Relaxed structures from a DFT study of NMe3 adsorbed on fluorinated monoclinic HfO2(-111), with 18.3 F per nm²

They can include metastable forms and reference structures, such as a clean host or a free molecule. Learned potentials proposed many of the starting structures, and made any amorphous part.

A slab (C3F48H9Hf36NO48), relaxed in r2SCAN+rVV10 with the first 48 atoms held:
145
Lattice="11.8704 0 0 -4.9449 11.0328 0 0 0 32" pbc="T T F"
F 9.338 1.95 5.002
F 3.736 5.632 5
F -1.868 9.308 5
F 0.893 5.012 5.549
F 6.496 1.331 5.55
F 7.156 8.689 5.55
F 2.478 2.905 5.79
F 8.741 6.584 5.793
F 3.136 10.257 5.793
F -0.059 2.375 5.91
F 6.208 6.051 5.912
F 0.603 9.726 5.913
F 7.902 3.656 6.112
F 2.297 7.333 6.113
F -3.308 11.009 6.113
F 10.588 0.273 6.436
F 4.982 3.952 6.436
F -0.624 7.63 6.437
O 4.238 0.622 6.831
Hf 9.644 2.478 6.787
O -1.368 4.301 6.831
Hf 4.039 6.155 6.787
O 4.898 7.978 6.832
Hf -1.566 9.832 6.787
Hf 6.326 0.195 7.047
Hf 0.721 3.875 7.045
Hf 6.986 7.552 7.046
Hf 3.796 2.488 7.232
Hf -1.809 6.166 7.234
Hf 4.457 9.844 7.234
F 8.348 0.873 7.5
F 2.743 4.551 7.499
F -2.862 8.229 7.502
Hf 0.484 0.349 7.714
Hf 6.749 4.027 7.713
Hf 1.143 7.705 7.713
F 1.806 2.053 7.871
O 5.873 2.157 7.941
F 8.072 5.729 7.873
O 0.267 5.835 7.941
F 2.467 9.407 7.875
O 6.533 9.512 7.942
O -0.677 2.062 8.205
O 5.588 5.74 8.205
O -0.017 9.419 8.206
O 8.494 3.226 8.455
O 2.889 6.904 8.455
O -2.716 10.583 8.455
O 3.812 2.914 9.174
O -1.776 6.604 9.176
O 4.487 10.295 9.18
O 6.611 0.205 9.513
O 0.999 3.885 9.505
O 7.296 7.586 9.518
O 0.226 0.254 9.781
O 6.472 3.928 9.811
O 0.871 7.615 9.825
Hf 5.49 1.987 10.121
Hf -0.12 5.642 10.129
Hf 6.166 9.337 10.121
O -1.43 4.084 10.155
O 4.866 7.766 10.156
O 4.19 0.438 10.285
Hf -0.312 2.312 10.338
Hf 5.976 6.01 10.267
Hf 0.381 9.691 10.321
Hf 8.529 3.479 10.476
Hf 2.932 7.163 10.477
O -1.568 9.072 10.549
Hf -2.693 10.861 10.511
O 9.635 1.672 10.614
O 4.039 5.373 10.55
Hf 8.373 0.076 10.744
Hf 2.76 3.804 10.721
Hf -2.809 7.483 10.715
O 1.742 1.891 11.015
O 8.017 5.52 10.951
O 2.439 9.189 11.007
O 7.244 1.914 11.361
O 1.645 5.597 11.353
O -3.948 9.316 11.402
O 4.449 2.876 11.663
O -1.175 6.447 11.7
O 5.049 10.003 11.681
F -0.208 0.684 12.225
O 6.069 6.416 12.31
O 0.593 10.172 12.333
O -0.221 3.073 12.351
O 8.882 3.746 12.569
O 3.287 7.346 12.557
O 2.486 0.082 12.682
O -3.226 7.314 12.789
O 2.38 3.657 12.866
O 3.157 11.017 12.913
Hf 7.749 5.491 13.029
F 0.786 7.478 13.016
Hf 1.353 1.845 13.082
F 6.399 3.795 13.128
Hf 2.204 9.122 13.116
O -1.352 8.991 13.39
F 5.52 1.453 13.47
Hf 2.08 5.713 13.541
Hf 7.671 1.971 13.55
Hf -3.357 9.337 13.589
Hf 5.268 10.785 13.623
Hf 4.356 3.35 13.677
Hf -1.22 7.092 13.724
O 9.731 1.668 13.838
F -0.01 5.19 13.783
O 4.108 5.307 13.804
F 6.445 8.769 13.758
Hf -1.421 3.51 14.008
Hf 4.947 7.109 13.985
F 4.064 9.084 14.131
Hf -0.602 10.795 14.073
F -2.376 5.451 14.338
F -4.512 11.01 14.272
F 3.118 1.796 14.36
F 0.305 2.505 14.724
F 6.73 6.06 14.671
F 1.036 9.583 14.698
F 8.277 3.464 14.845
F 2.498 7.299 14.782
F -2.919 7.936 15.038
F -2.359 10.377 15.115
F 7.367 1.06 15.188
F 2.064 4.682 15.185
F 5.244 3.245 15.365
F -0.316 7.097 15.42
F 5.224 10.64 15.531
F 4.768 0.382 15.805
F 4.969 7.32 15.861
N -1.382 3.778 16.436
H 10.838 1.686 16.602
H 9.123 2.151 16.627
H 0.696 3.417 16.724
H 8.516 4.562 16.673
H 0.232 5.127 16.678
H -2.044 5.77 16.745
C 10.124 2.428 16.952
C -0.059 4.137 17.015
C 9.526 4.76 17.014
H 10.149 2.447 18.046
H -0.147 4.14 18.106
H 9.557 4.669 18.103

A slab (C3F48H9Hf36NO48), relaxed in r2SCAN+rVV10 with the first 48 atoms held:
145
Lattice="11.8704 0 0 -4.9449 11.0328 0 0 0 32" pbc="T T F"
F 9.338 1.95 5.002
F 3.736 5.632 5
F -1.868 9.308 5
F 0.893 5.012 5.549
F 6.496 1.331 5.55
F 7.156 8.689 5.55
F 2.478 2.905 5.79
F 8.741 6.584 5.793
F 3.136 10.257 5.793
F -0.059 2.375 5.91
F 6.208 6.051 5.912
F 0.603 9.726 5.913
F 7.902 3.656 6.112
F 2.297 7.333 6.113
F -3.308 11.009 6.113
F 10.588 0.273 6.436
F 4.982 3.952 6.436
F -0.624 7.63 6.437
O 4.238 0.622 6.831
Hf 9.644 2.478 6.787
O -1.368 4.301 6.831
Hf 4.039 6.155 6.787
O 4.898 7.978 6.832
Hf -1.566 9.832 6.787
Hf 6.326 0.195 7.047
Hf 0.721 3.875 7.045
Hf 6.986 7.552 7.046
Hf 3.796 2.488 7.232
Hf -1.809 6.166 7.234
Hf 4.457 9.844 7.234
F 8.348 0.873 7.5
F 2.743 4.551 7.499
F -2.862 8.229 7.502
Hf 0.484 0.349 7.714
Hf 6.749 4.027 7.713
Hf 1.143 7.705 7.713
F 1.806 2.053 7.871
O 5.873 2.157 7.941
F 8.072 5.729 7.873
O 0.267 5.835 7.941
F 2.467 9.407 7.875
O 6.533 9.512 7.942
O -0.677 2.062 8.205
O 5.588 5.74 8.205
O -0.017 9.419 8.206
O 8.494 3.226 8.455
O 2.889 6.904 8.455
O -2.716 10.583 8.455
O 3.799 2.933 9.188
O -1.799 6.576 9.158
O 4.474 10.273 9.169
O 6.583 0.236 9.489
O 0.996 3.833 9.489
O 7.282 7.546 9.471
O 0.215 0.242 9.823
O 6.48 3.929 9.82
O 0.866 7.623 9.8
Hf 5.463 2 10.123
Hf -0.058 5.641 10.065
Hf 6.15 9.321 10.105
O 4.888 7.762 10.211
O 4.181 0.433 10.26
Hf -0.295 2.307 10.311
O -1.377 4.095 10.29
Hf 5.987 5.984 10.3
Hf 0.363 9.681 10.286
O 9.627 1.685 10.535
Hf 8.547 3.479 10.498
Hf 2.932 7.156 10.519
O -1.594 9.037 10.526
Hf -2.683 10.81 10.496
O 4.066 5.364 10.559
Hf 8.352 0.117 10.7
Hf -2.86 7.449 10.692
Hf 2.75 3.826 10.77
O 2.385 9.239 10.947
O 1.73 1.827 11.045
O 8.055 5.498 11.02
O 1.688 5.595 11.204
O 7.234 1.927 11.351
O -3.977 9.204 11.366
O -1.135 6.591 11.56
O 5.096 10.211 11.645
O 4.369 2.852 11.71
O 0.402 9.996 12.343
O -0.308 2.515 12.43
O 6.103 6.301 12.357
O 3.467 7.653 12.535
O 8.944 3.659 12.617
O -2.334 10.969 12.602
O 3.031 11.009 12.835
O -3.147 7.216 12.894
F 0.893 7.438 12.912
O 2.219 3.557 12.975
F 6.367 3.742 13.018
Hf 1.457 1.639 13.108
F -0.05 5.003 13.083
Hf 7.78 5.383 13.149
Hf 2.147 9.134 13.063
F -4.811 10.971 13.073
F 5.484 1.327 13.431
Hf -1.065 6.947 13.483
F 6.154 8.675 13.488
Hf 7.576 1.969 13.567
O 3.918 5.238 13.628
Hf -3.575 9.204 13.623
Hf 5.031 10.636 13.649
Hf 4.332 3.325 13.717
Hf 4.828 6.988 13.934
O -1.522 8.812 13.941
O 9.573 1.528 13.992
Hf -0.721 10.67 14.047
Hf -1.325 3.262 14.11
Hf 1.802 5.239 14.214
F 3.211 1.688 14.345
F -2.15 5.396 14.385
F 3.774 9.242 14.469
F 0.25 1.869 14.716
F 6.62 5.839 14.705
F 1.012 9.524 14.695
F 8.166 3.574 14.81
F 2.643 6.944 14.857
F -2.97 10.688 14.886
F 0.199 6.547 15.043
F 7.245 0.969 15.162
F 0.313 4.16 15.176
F 7.989 8.214 15.219
F 5.47 3.147 15.257
F 5.978 10.485 15.322
F 2.772 4.055 15.456
F 5.003 7.383 15.783
F 4.43 0.049 15.882
H 9.345 1.075 16.628
N 10.287 2.968 16.594
H 8.226 2.454 16.701
H 9.062 4.688 16.767
H -1.057 5 16.911
H -0.206 1.405 16.959
C 9.184 2.072 17.029
H 0.507 3.03 17.027
C -1.864 4.313 17.158
C -0.366 2.434 17.268
H 9.189 2.015 18.121
H 9.926 4.241 18.247
H -0.534 2.459 18.349

A slab (C3F48H9Hf36NO48), relaxed in r2SCAN+rVV10 with the first 48 atoms held:
145
Lattice="11.8704 0 0 -4.9449 11.0328 0 0 0 32" pbc="T T F"
F 9.338 1.95 5.002
F 3.736 5.632 5
F -1.868 9.308 5
F 0.893 5.012 5.549
F 6.496 1.331 5.55
F 7.156 8.689 5.55
F 2.478 2.905 5.79
F 8.741 6.584 5.793
F 3.136 10.257 5.793
F -0.059 2.375 5.91
F 6.208 6.051 5.912
F 0.603 9.726 5.913
F 7.902 3.656 6.112
F 2.297 7.333 6.113
F -3.308 11.009 6.113
F 10.588 0.273 6.436
F 4.982 3.952 6.436
F -0.624 7.63 6.437
O 4.238 0.622 6.831
Hf 9.644 2.478 6.787
O -1.368 4.301 6.831
Hf 4.039 6.155 6.787
O 4.898 7.978 6.832
Hf -1.566 9.832 6.787
Hf 6.326 0.195 7.047
Hf 0.721 3.875 7.045
Hf 6.986 7.552 7.046
Hf 3.796 2.488 7.232
Hf -1.809 6.166 7.234
Hf 4.457 9.844 7.234
F 8.348 0.873 7.5
F 2.743 4.551 7.499
F -2.862 8.229 7.502
Hf 0.484 0.349 7.714
Hf 6.749 4.027 7.713
Hf 1.143 7.705 7.713
F 1.806 2.053 7.871
O 5.873 2.157 7.941
F 8.072 5.729 7.873
O 0.267 5.835 7.941
F 2.467 9.407 7.875
O 6.533 9.512 7.942
O -0.677 2.062 8.205
O 5.588 5.74 8.205
O -0.017 9.419 8.206
O 8.494 3.226 8.455
O 2.889 6.904 8.455
O -2.716 10.583 8.455
O 3.812 2.909 9.171
O -1.789 6.597 9.163
O 4.473 10.27 9.192
O 6.613 0.21 9.512
O 1.001 3.88 9.48
O 7.259 7.566 9.489
O 0.208 0.251 9.821
O 6.482 3.924 9.815
O 0.873 7.612 9.815
Hf 5.489 1.981 10.11
Hf -0.092 5.648 10.082
Hf 6.149 9.341 10.136
O -1.401 4.099 10.239
O 4.202 0.425 10.271
Hf -0.289 2.316 10.294
Hf 5.974 5.99 10.281
O 4.872 7.774 10.273
Hf 0.38 9.682 10.311
Hf 8.54 3.474 10.487
O 4.026 5.368 10.51
Hf 2.922 7.148 10.506
Hf -2.68 10.826 10.512
O 9.632 1.682 10.551
O -1.567 9.044 10.552
Hf 2.761 3.81 10.726
Hf -2.857 7.484 10.699
Hf 8.376 0.102 10.759
O 1.763 1.852 10.979
O 8.03 5.522 10.977
O 2.428 9.203 10.999
O 1.638 5.583 11.333
O -3.954 9.26 11.341
O 7.248 1.904 11.366
O -1.178 6.518 11.617
O 4.452 2.892 11.65
O 5.074 10.181 11.728
O -0.261 2.632 12.335
O 5.997 6.194 12.337
O 0.456 10.015 12.354
O 2.602 0.03 12.629
O 8.88 3.696 12.591
O 3.292 7.372 12.578
O -3.228 7.287 12.825
F 0.131 0.121 12.861
O 2.351 3.633 12.855
F 0.799 7.449 12.893
O 3.048 10.966 12.933
Hf 1.467 1.78 13.055
Hf 7.749 5.439 13.073
Hf 2.159 9.105 13.094
F 6.414 3.708 13.157
F -0.113 4.927 13.31
F 5.468 1.353 13.415
F 6.234 8.545 13.363
Hf 7.633 1.931 13.566
Hf -1.173 6.968 13.552
Hf 4.368 3.316 13.663
Hf 1.907 5.635 13.713
Hf -3.58 9.284 13.681
O -1.5 8.859 13.824
Hf 5.176 10.64 13.76
O 9.666 1.498 13.908
O 3.957 5.226 13.924
Hf -1.399 3.348 14.039
Hf 4.866 6.994 13.988
Hf -0.708 10.714 14.072
F -2.356 5.482 14.348
F 3.982 9.07 14.297
F 3.168 1.799 14.374
F 0.318 2.12 14.684
F 6.644 5.903 14.68
F 1.026 9.524 14.703
F 2.589 7.181 14.848
F 8.357 3.383 14.881
F 6.783 10.217 14.911
F 0.131 6.584 15.005
F -2.701 10.641 14.975
F 7.156 1.086 15.192
F 1.755 4.488 15.219
F 8.235 8.097 15.19
F 5.268 3.171 15.341
F -1.049 3.873 15.821
F 5.043 7.357 15.846
F 4.585 0.18 15.859
H 2.592 10.476 16.401
H 8.779 1.625 16.534
N 4.704 10.719 16.488
H 10.556 1.582 16.686
H 3.522 8.984 16.709
H 5.926 9.036 16.941
C 3.449 10.051 16.91
C 9.622 1.089 16.954
H 6.722 10.611 17.141
C 5.792 10.064 17.262
H 9.534 1.115 18.047
H 3.31 10.188 17.989
H 5.516 10.074 18.323
